Relaxed surfaces of TaAsGe (P4/nmm)

Miller indices refer to the conventional cell with roughly a = 3.6 Å, c = 7.9 Å. A slab's termination, or an adsorbate's site, needn't be the most stable one. Unless it was free, the lattice is the bulk crystal's, which may come from another functional.

A (001) slab (2 As, 2 Ge and 2 Ta atoms), relaxed in RPBE:
6
Lattice="3.6322 0 0 0 3.6322 0 0 0 21.1276" pbc="T T F"
As 2.724 2.724 7.447
Ta 0.908 0.908 8.5
Ge 2.724 0.908 10.564
Ge 0.908 2.724 10.564
Ta 2.724 2.724 12.627
As 0.908 0.908 13.681

A (001) slab with O added as an adsorbate (4 As, 4 Ge, 1 O and 4 Ta atoms), relaxed in RPBE with the first 8 atoms held:
13
Lattice="3.6322 3.6322 0 -3.6322 3.6322 0 0 0 21.1276" pbc="T T F"
As -0.908 2.724 6.197
As 2.724 2.724 6.197
Ta 0.908 0.908 7.25
Ta 0.908 4.54 7.25
Ge -0.908 0.908 9.314
Ge -2.724 2.724 9.314
Ge 0.908 2.724 9.314
Ge -0.908 4.54 9.314
Ta -0.926 2.587 11.426
Ta 2.706 2.861 11.426
O 2.038 4.54 12.376
As -2.529 4.54 12.582
As 0.011 4.54 12.954

A (001) slab with O added as an adsorbate (4 As, 4 Ge, 1 O and 4 Ta atoms), relaxed in RPBE with the first 8 atoms held:
13
Lattice="3.6322 3.6322 0 -3.6322 3.6322 0 0 0 21.1276" pbc="T T F"
As -0.908 2.724 6.197
As 2.724 2.724 6.197
Ta 0.908 0.908 7.25
Ta 0.908 4.54 7.25
Ge -0.908 0.908 9.314
Ge -2.724 2.724 9.314
Ge 0.908 2.724 9.314
Ge -0.908 4.54 9.314
Ta -0.908 2.693 11.435
Ta 2.724 2.755 11.435
O -0.908 0.908 12.298
As -2.129 4.54 12.939
As 0.313 4.54 12.939

A (001) slab (4 As, 4 Ge and 4 Ta atoms), relaxed in RPBE with the first 8 atoms held:
12
Lattice="3.6322 3.6322 0 -3.6322 3.6322 0 0 0 21.1276" pbc="T T F"
As -0.908 2.724 6.197
As 2.724 2.724 6.197
Ta 0.908 0.908 7.25
Ta 0.908 4.54 7.25
Ge -0.908 0.908 9.314
Ge -2.724 2.724 9.314
Ge 0.908 2.724 9.314
Ge -0.908 4.54 9.314
Ta -0.912 2.719 11.375
Ta 2.721 2.729 11.375
As -2.723 4.54 12.428
As 0.901 4.54 12.434
